Relaxed structures from a DFT study of Si on Ga's site at the As core of the 30° Shockley partial in GaAs (F-43m)

They can include metastable forms and reference structures, such as a clean host or a free molecule. Learned potentials proposed many of the starting structures, and made any amorphous part.

The defect in the dipole's cell (As288Ga287Si, charge -1), relaxed in r2SCAN:
576
Lattice="21.4436 -19.6645 0.9696 20.3312 19.6645 -0.8532 0 0 16.0337" pbc="T T T"
As 12.499 9.403 -0.359
Ga 28.73 10.242 -0.29
As 17.195 6.131 -0.184
As 24.155 6.128 -0.152
Ga 19.515 6.942 -0.151
Ga 26.461 6.946 -0.207
As 19.495 9.397 -0.164
As 26.433 9.4 -0.21
Ga 14.832 10.214 -0.232
Ga 21.812 10.215 -0.158
As 14.859 12.676 -0.205
Ga 24.135 13.495 -0.152
As 21.915 2.854 -0.072
Ga 17.249 3.676 -0.119
Ga 24.219 3.674 -0.099
As 21.822 12.671 -0.124
Ga 17.191 13.488 -0.131
As 24.189 15.947 -0.089
Ga 15.116 0.406 0.037
Ga 22.026 0.401 0.046
As 17.255 15.943 -0.044
Ga 19.588 16.778 -0.015
As 12.84 -0.418 0.133
Ga 12.945 -2.859 0.244
Ga 26.861 -2.859 0.237
As 29.297 -6.941 0.403
Ga 10.698 -6.188 0.421
As 10.655 -3.735 0.396
As 31.644 -3.587 0.395
Ga 31.625 -6.07 0.496
As 8.395 -6.985 0.599
Ga 6.161 -2.85 0.748
Ga 34 -2.808 0.863
As 6.248 -0.406 0.93
Ga 3.981 0.42 0.943
As 41.208 -0.424 1.114
Ga 38.925 0.413 1.169
As 4.239 2.873 1.208
As 34.16 -0.365 1.282
Ga 6.613 3.641 1.287
As 6.651 6.115 1.378
Ga 34.489 3.749 1.507
As 34.529 6.192 1.537
Ga 8.992 6.916 1.557
Ga 11.331 10.25 1.618
As 11.418 2.792 1.706
As 32.19 2.997 1.674
As 13.689 6.124 1.724
Ga 29.911 7.007 1.669
As 29.892 9.448 1.691
As 9.431 -0.545 1.788
Ga 13.724 3.662 1.804
Ga 27.68 3.683 1.848
As 27.624 6.141 1.788
Ga 16.014 6.942 1.806
As 16.005 9.401 1.785
As 22.965 9.392 1.843
Ga 18.33 10.215 1.838
Ga 25.274 10.21 1.805
As 25.268 12.659 1.838
As 18.427 2.856 1.908
As 25.384 2.858 1.909
Ga 20.74 3.669 1.919
As 20.68 6.123 1.861
Ga 22.992 6.938 1.852
As 18.349 12.672 1.874
Ga 20.671 13.494 1.891
As 23.221 -0.42 2.046
As 30.042 -0.409 1.953
Ga 25.52 0.404 2.008
As 20.733 15.949 1.973
Ga 23.057 16.786 1.95
As 16.242 -0.41 2.086
Ga 11.606 0.351 2.127
Ga 18.547 0.405 2.055
As 18.73 -16.788 2.212
Ga 21.045 -15.959 2.182
As 21.042 -3.685 2.188
Ga 16.372 -2.859 2.197
Ga 23.355 -2.872 2.191
As 21.11 -13.503 2.256
Ga 16.501 -12.666 2.312
Ga 23.432 -12.686 2.269
As 16.505 -10.216 2.332
As 23.454 -10.229 2.293
Ga 18.814 -9.404 2.29
Ga 25.781 -9.421 2.338
As 18.791 -6.951 2.27
As 25.772 -6.963 2.308
Ga 14.144 -6.132 2.335
Ga 21.103 -6.138 2.257
As 14.068 -3.683 2.274
As 28.053 -3.681 2.285
Ga 30.374 -2.822 2.321
Ga 11.864 -9.391 2.442
Ga 28.097 -6.139 2.38
Ga 32.167 0.656 2.376
As 30.454 -10.267 2.486
As 11.835 -6.934 2.45
As 32.796 -6.937 2.537
Ga 9.508 -2.831 2.466
Ga 7.238 -6.184 2.628
As 7.259 -3.752 2.7
Ga 35.137 -6.151 2.758
As 35.192 -3.692 2.844
Ga 37.549 -2.89 2.939
As 2.863 -0.415 2.962
Ga 0.571 0.417 3.031
Ga 7.568 0.388 2.961
As 37.783 -0.437 3.153
Ga 35.502 0.366 3.249
As 7.783 2.835 3.322
As 35.617 2.856 3.46
Ga 10.156 3.587 3.619
As 10.166 6.074 3.604
Ga 33.375 7.011 3.55
Ga 31.084 3.852 3.687
As 31.051 6.268 3.677
Ga 12.493 6.93 3.701
As 12.498 9.406 3.652
Ga 28.737 10.23 3.72
As 14.925 2.849 3.846
As 28.842 2.864 3.84
As 17.19 6.124 3.826
Ga 26.465 6.951 3.799
As 19.492 9.393 3.845
As 26.434 9.402 3.798
Ga 14.829 10.221 3.777
As 14.852 12.684 3.807
As 21.916 2.852 3.931
Ga 17.246 3.669 3.894
Ga 24.218 3.67 3.907
As 24.16 6.125 3.853
Ga 19.511 6.938 3.858
Ga 21.809 10.212 3.851
As 21.819 12.668 3.886
Ga 17.185 13.491 3.881
Ga 24.132 13.491 3.86
As 24.177 15.947 3.94
As 19.754 -0.417 4.05
Ga 22.052 0.4 4.035
Ga 28.914 0.382 3.977
As 17.244 15.946 3.974
Ga 19.576 16.778 3.993
As 26.63 -0.423 4.054
Ga 15.051 0.402 4.086
As 22.193 -16.784 4.176
Ga 17.579 -15.963 4.233
Ga 24.528 -15.961 4.186
As 17.559 -3.685 4.198
As 24.533 -3.695 4.219
Ga 19.864 -2.868 4.175
As 12.741 -0.43 4.196
As 17.642 -13.504 4.298
As 24.592 -13.503 4.273
Ga 19.954 -12.684 4.267
Ga 26.93 -12.7 4.337
As 19.969 -10.227 4.291
Ga 15.346 -9.401 4.342
Ga 22.287 -9.413 4.292
As 15.319 -6.953 4.323
As 22.269 -6.958 4.27
Ga 17.624 -6.135 4.27
Ga 24.591 -6.149 4.296
Ga 12.925 -2.872 4.299
Ga 26.85 -2.868 4.253
As 13.039 -10.213 4.416
As 26.957 -10.234 4.356
As 29.301 -6.938 4.41
As 31.66 -3.585 4.4
Ga 29.29 -9.414 4.463
Ga 10.673 -6.125 4.482
Ga 31.631 -6.069 4.502
As 10.629 -3.665 4.492
As 8.389 -6.992 4.608
Ga 6.16 -2.894 4.744
Ga 34.04 -2.846 4.855
As 6.346 -0.435 4.919
Ga 32.251 0.653 4.859
Ga 4.053 0.422 4.972
As 41.163 -0.421 5.127
Ga 38.872 0.415 5.202
As 4.244 2.879 5.22
As 34.371 -0.431 5.276
Ga 6.596 3.689 5.298
As 6.646 6.147 5.391
Ga 34.509 3.759 5.479
As 34.533 6.201 5.532
As 32.227 2.978 5.636
Ga 8.991 6.928 5.568
Ga 11.331 10.255 5.628
As 11.38 2.78 5.72
As 13.677 6.109 5.736
Ga 29.904 7.008 5.709
As 29.892 9.443 5.713
Ga 13.716 3.641 5.815
Ga 27.67 3.684 5.826
As 27.618 6.14 5.797
Ga 16.007 6.932 5.814
As 15.999 9.393 5.792
Ga 18.325 10.207 5.846
Ga 25.271 10.201 5.814
As 30.241 -0.351 5.947
As 18.44 2.856 5.914
As 25.376 2.855 5.917
Ga 20.749 3.67 5.926
As 20.684 6.123 5.868
Ga 22.995 6.936 5.857
As 22.963 9.388 5.851
As 25.261 12.65 5.851
As 18.345 12.664 5.88
Ga 20.665 13.488 5.899
Ga 18.597 0.406 6.038
Ga 25.483 0.401 6.042
As 20.716 15.943 5.981
Ga 23.031 16.784 5.961
As 16.311 -0.422 6.053
As 23.195 -0.425 6.065
As 18.719 -16.786 6.223
Ga 21.038 -15.958 6.191
As 21.035 -3.688 6.194
Ga 16.409 -2.873 6.203
Ga 23.348 -2.876 6.2
As 21.107 -13.501 6.264
Ga 16.505 -12.663 6.314
Ga 23.43 -12.682 6.276
As 16.504 -10.214 6.337
As 23.455 -10.225 6.301
Ga 18.814 -9.403 6.297
Ga 25.784 -9.415 6.348
As 18.788 -6.952 6.276
As 25.779 -6.954 6.317
Ga 14.163 -6.159 6.338
Ga 21.1 -6.14 6.265
As 14.12 -3.711 6.274
As 28.076 -3.661 6.289
Ga 30.402 -2.785 6.319
Ga 11.617 0.37 6.261
Ga 11.878 -9.439 6.436
As 11.868 -7.002 6.426
Ga 28.108 -6.125 6.386
As 30.454 -10.259 6.497
As 32.793 -6.933 6.548
Ga 7.232 -6.206 6.637
Ga 9.531 -2.999 6.629
As 7.231 -3.771 6.726
Ga 35.133 -6.147 6.777
As 35.178 -3.688 6.879
As 2.845 -0.415 6.941
Ga 37.531 -2.876 6.958
Ga 0.565 0.421 7.009
Ga 7.34 0.423 7.011
As 37.699 -0.415 7.198
As 9.518 -0.615 7.294
Ga 35.406 0.448 7.331
As 7.756 2.847 7.321
As 35.597 2.907 7.477
Ga 10.151 3.592 7.645
As 10.157 6.076 7.614
Ga 33.376 6.987 7.56
Ga 31.084 3.728 7.674
As 31.071 6.179 7.675
Ga 12.489 6.928 7.712
As 12.496 9.404 7.659
Ga 28.726 10.227 7.73
As 28.812 2.884 7.838
As 17.197 6.131 7.833
Ga 26.459 6.938 7.81
As 26.43 9.389 7.807
Ga 14.83 10.213 7.785
As 14.856 12.675 7.813
Ga 28.997 0.439 7.912
As 14.95 2.849 7.85
As 21.918 2.851 7.943
Ga 17.262 3.678 7.897
Ga 24.22 3.671 7.917
As 24.154 6.123 7.864
Ga 19.517 6.941 7.865
As 19.491 9.395 7.854
Ga 21.807 10.209 7.86
As 21.809 12.663 7.897
Ga 17.188 13.487 7.887
Ga 24.119 13.483 7.869
As 24.143 15.935 7.949
As 26.697 -0.411 8.032
As 17.25 15.942 7.974
Ga 19.58 16.778 8.004
As 12.968 -0.46 8.145
As 19.747 -0.418 8.068
Ga 15.214 0.408 8.058
Ga 22.04 0.398 8.055
As 22.189 -16.782 8.183
Ga 17.579 -15.956 8.247
Ga 24.522 -15.956 8.198
As 17.566 -3.691 8.218
As 24.54 -3.688 8.224
Ga 19.869 -2.869 8.189
As 17.639 -13.498 8.308
As 24.589 -13.5 8.281
Ga 19.952 -12.682 8.276
As 19.97 -10.225 8.299
Ga 22.288 -9.41 8.301
As 15.322 -6.966 8.338
As 22.272 -6.954 8.277
Ga 17.626 -6.142 8.282
Ga 24.595 -6.144 8.304
Ga 12.989 -2.919 8.294
Ga 26.86 -2.86 8.252
Ga 26.925 -12.696 8.357
As 13.036 -10.232 8.433
As 26.954 -10.232 8.37
Ga 15.343 -9.415 8.353
As 29.297 -6.937 8.422
As 31.645 -3.585 8.412
Ga 29.288 -9.413 8.474
Ga 10.733 -6.3 8.475
Ga 31.625 -6.068 8.513
As 10.758 -3.894 8.506
As 8.396 -7.006 8.614
Ga 6.108 -2.892 8.747
Ga 34.002 -2.806 8.878
As 6.143 -0.428 8.941
Ga 3.901 0.437 9.003
As 41.191 -0.423 9.119
Ga 38.912 0.415 9.178
As 4.22 2.882 9.237
As 34.161 -0.363 9.296
Ga 6.591 3.668 9.323
As 6.641 6.131 9.407
Ga 34.489 3.749 9.523
As 34.527 6.191 9.552
Ga 8.987 6.92 9.585
Ga 11.33 10.25 9.637
As 11.431 2.8 9.711
As 32.189 2.996 9.691
As 13.692 6.125 9.741
Ga 29.91 6.993 9.686
As 29.896 9.43 9.706
As 9.581 -0.62 9.847
Ga 13.747 3.666 9.817
As 27.623 6.134 9.806
Ga 16.018 6.943 9.823
As 16.003 9.401 9.803
Ga 25.275 10.206 9.819
As 18.441 2.857 9.924
As 25.382 2.855 9.927
Ga 20.749 3.672 9.934
Ga 27.679 3.678 9.866
As 20.684 6.125 9.878
Ga 22.995 6.939 9.868
As 22.966 9.391 9.859
Ga 18.328 10.213 9.856
As 18.342 12.67 9.893
As 25.27 12.656 9.853
Ga 20.662 13.49 9.912
As 30.041 -0.408 9.971
Ga 25.519 0.402 10.026
As 20.714 15.944 10
Ga 23.031 16.781 9.985
As 16.325 -0.422 10.093
As 23.22 -0.421 10.066
Ga 11.784 0.382 10.091
Ga 18.606 0.407 10.067
As 18.724 -16.786 10.229
Ga 21.039 -15.956 10.2
As 21.045 -3.686 10.205
Ga 16.416 -2.873 10.223
Ga 23.357 -2.873 10.208
As 21.106 -13.5 10.272
Ga 16.5 -12.669 10.329
Ga 23.428 -12.684 10.287
As 16.505 -10.219 10.349
As 23.451 -10.227 10.311
Ga 18.814 -9.405 10.307
As 18.792 -6.953 10.287
As 25.769 -6.961 10.329
Ga 21.104 -6.139 10.274
As 14.123 -3.718 10.308
As 28.052 -3.68 10.302
Ga 30.373 -2.822 10.338
Ga 25.779 -9.42 10.363
Ga 14.172 -6.167 10.355
Ga 28.095 -6.137 10.398
Ga 32.168 0.655 10.393
As 30.452 -10.264 10.507
Ga 11.887 -9.462 10.469
As 11.884 -7.028 10.479
Ga 9.56 -3.007 10.453
As 32.794 -6.936 10.554
Ga 7.241 -6.192 10.633
As 7.253 -3.75 10.7
Ga 35.136 -6.151 10.775
As 35.19 -3.692 10.862
Ga 7.469 0.371 10.881
Ga 37.545 -2.889 10.958
As 2.785 -0.42 10.988
Ga 0.515 0.422 11.049
As 37.781 -0.435 11.17
Ga 35.501 0.367 11.265
As 7.806 2.802 11.313
As 35.614 2.857 11.479
As 10.167 6.059 11.618
Ga 33.381 6.993 11.579
Ga 10.183 3.567 11.652
Ga 31.084 3.849 11.706
As 31.052 6.264 11.696
Ga 12.492 6.925 11.72
As 12.497 9.402 11.668
Ga 28.738 10.214 11.731
As 17.197 6.129 11.842
Ga 26.465 6.947 11.817
As 26.433 9.398 11.813
Ga 14.828 10.218 11.795
As 14.849 12.682 11.824
As 14.943 2.851 11.86
As 28.841 2.862 11.858
Ga 17.259 3.675 11.908
Ga 24.219 3.671 11.925
As 24.16 6.125 11.871
Ga 19.517 6.942 11.875
As 19.496 9.397 11.862
Ga 21.813 10.215 11.868
As 21.823 12.67 11.903
Ga 17.181 13.489 11.901
Ga 24.136 13.495 11.872
Ga 28.912 0.38 11.996
As 21.918 2.854 11.951
As 17.236 15.945 11.994
As 24.196 15.948 11.956
Ga 19.565 16.778 12.018
As 12.861 -0.433 12.147
As 19.764 -0.415 12.084
As 26.628 -0.423 12.074
Ga 15.14 0.405 12.062
Ga 22.059 0.402 12.061
As 22.18 -16.782 12.197
Ga 24.516 -15.954 12.218
As 17.58 -3.688 12.23
As 24.532 -3.693 12.238
Ga 19.88 -2.867 12.199
Ga 17.576 -15.962 12.252
As 17.64 -13.503 12.317
As 24.586 -13.499 12.294
Ga 19.951 -12.683 12.286
As 19.967 -10.226 12.31
Ga 22.285 -9.412 12.312
As 22.268 -6.957 12.289
Ga 17.635 -6.139 12.294
Ga 24.589 -6.147 12.316
Ga 12.969 -2.877 12.305
Ga 26.849 -2.867 12.271
Ga 26.928 -12.708 12.376
As 26.956 -10.239 12.381
Ga 15.352 -9.41 12.366
As 15.332 -6.963 12.354
As 29.3 -6.939 12.429
As 31.659 -3.585 12.417
As 13.051 -10.236 12.456
Ga 29.288 -9.415 12.485
Ga 10.708 -6.233 12.484
Ga 31.63 -6.07 12.52
As 10.675 -3.778 12.504
As 8.398 -7.008 12.61
Ga 6.168 -2.845 12.73
Ga 34.039 -2.846 12.873
As 6.282 -0.401 12.91
Ga 32.252 0.651 12.878
Ga 4.002 0.419 12.964
As 41.144 -0.422 13.157
Ga 38.859 0.414 13.226
As 4.242 2.87 13.236
As 34.373 -0.431 13.295
Ga 6.622 3.618 13.33
As 6.656 6.098 13.409
Ga 34.51 3.755 13.503
As 34.536 6.196 13.562
Ga 8.993 6.911 13.587
Ga 11.329 10.249 13.645
As 11.402 2.753 13.732
As 32.227 2.977 13.655
As 13.682 6.107 13.749
Ga 29.905 7.008 13.727
As 29.893 9.445 13.731
As 9.448 -0.694 13.793
Ga 13.718 3.638 13.828
Ga 27.671 3.685 13.845
As 27.619 6.141 13.815
Ga 16.009 6.933 13.83
As 16.001 9.394 13.808
Ga 25.285 10.22 13.829
As 18.44 2.86 13.934
As 25.376 2.856 13.936
Ga 20.75 3.674 13.944
As 20.688 6.129 13.886
Ga 23 6.945 13.875
As 22.974 9.4 13.867
Ga 18.327 10.209 13.863
As 18.348 12.665 13.897
As 25.286 12.677 13.86
Ga 20.668 13.489 13.916
As 30.241 -0.352 13.965
As 20.725 15.943 13.996
Ga 23.042 16.786 13.973
As 16.296 -0.413 14.088
As 23.193 -0.423 14.093
Ga 11.628 0.304 14.139
Ga 18.587 0.41 14.067
Ga 25.482 0.402 14.064
As 18.714 -16.786 14.242
Ga 21.032 -15.957 14.213
As 21.039 -3.686 14.221
Ga 16.414 -2.863 14.221
Ga 23.35 -2.873 14.222
As 21.104 -13.5 14.283
Ga 16.506 -12.664 14.337
Ga 23.427 -12.681 14.298
As 23.454 -10.224 14.32
Ga 18.815 -9.403 14.32
As 18.79 -6.951 14.303
As 25.779 -6.954 14.335
Ga 21.101 -6.138 14.287
As 14.123 -3.699 14.299
As 28.076 -3.662 14.307
Ga 30.401 -2.785 14.337
As 16.506 -10.215 14.364
Ga 25.783 -9.415 14.369
Ga 14.168 -6.15 14.357
Ga 28.107 -6.125 14.404
As 30.453 -10.271 14.512
Ga 11.882 -9.444 14.469
As 11.877 -7.005 14.467
Si 9.554 -2.923 14.466
As 32.791 -6.937 14.565
Ga 7.269 -6.19 14.639
As 7.316 -3.725 14.703
Ga 35.131 -6.149 14.795
As 35.176 -3.689 14.897
Ga 37.527 -2.878 14.978
As 2.84 -0.417 14.955
Ga 7.575 0.304 15.019
Ga 0.564 0.421 15.031
As 37.7 -0.418 15.225
As 7.816 2.775 15.344
Ga 35.407 0.445 15.354
As 35.599 2.903 15.499
As 10.169 6.064 15.625
Ga 33.374 6.996 15.587
Ga 10.175 3.575 15.663
Ga 31.085 3.731 15.692
As 31.071 6.184 15.694
Ga 12.492 6.927 15.725
Ga 28.999 0.441 15.929
As 14.935 2.853 15.869
As 28.814 2.886 15.856
As 26.7 -0.41 16.05
As 19.726 -0.414 16.099
As 22.193 -16.783 16.198
Ga 24.529 -15.959 16.213
As 17.557 -3.681 16.242
As 24.542 -3.687 16.243
Ga 19.862 -2.865 16.211
Ga 17.579 -15.958 16.267
As 17.64 -13.5 16.328
As 24.592 -13.502 16.296
Ga 19.953 -12.682 16.296
As 19.972 -10.226 16.319
Ga 22.289 -9.41 16.32
As 22.274 -6.954 16.296
Ga 17.621 -6.134 16.304
Ga 24.596 -6.143 16.321
Ga 26.935 -12.712 16.367
As 26.958 -10.243 16.382
Ga 15.341 -9.404 16.375
As 15.314 -6.952 16.365
As 13.033 -10.219 16.468
Ga 29.289 -9.418 16.488
